Relaxed crystal structures

GeSiO3 (R-3), relaxed in HSE06+D3:
{"group": "R-3", "cell": {"a": 4.732, "c": 19.047}, "sites": [["Si", "6c", 0, 0, 0.104], ["Ge", "6c", 0, 0, 0.3327], ["O", "18f", 0.0018, 0.3368, 0.0544]]}

GeSiO3 (R-3), relaxed in HSE06+D3:
{"group": "R-3", "cell": {"a": 4.598, "c": 19.58}, "sites": [["Ge", "6c", 0, 0, 0.1034], ["Si", "6c", 0, 0, 0.3332], ["O", "18f", 0.0004, 0.3603, 0.0496]]}
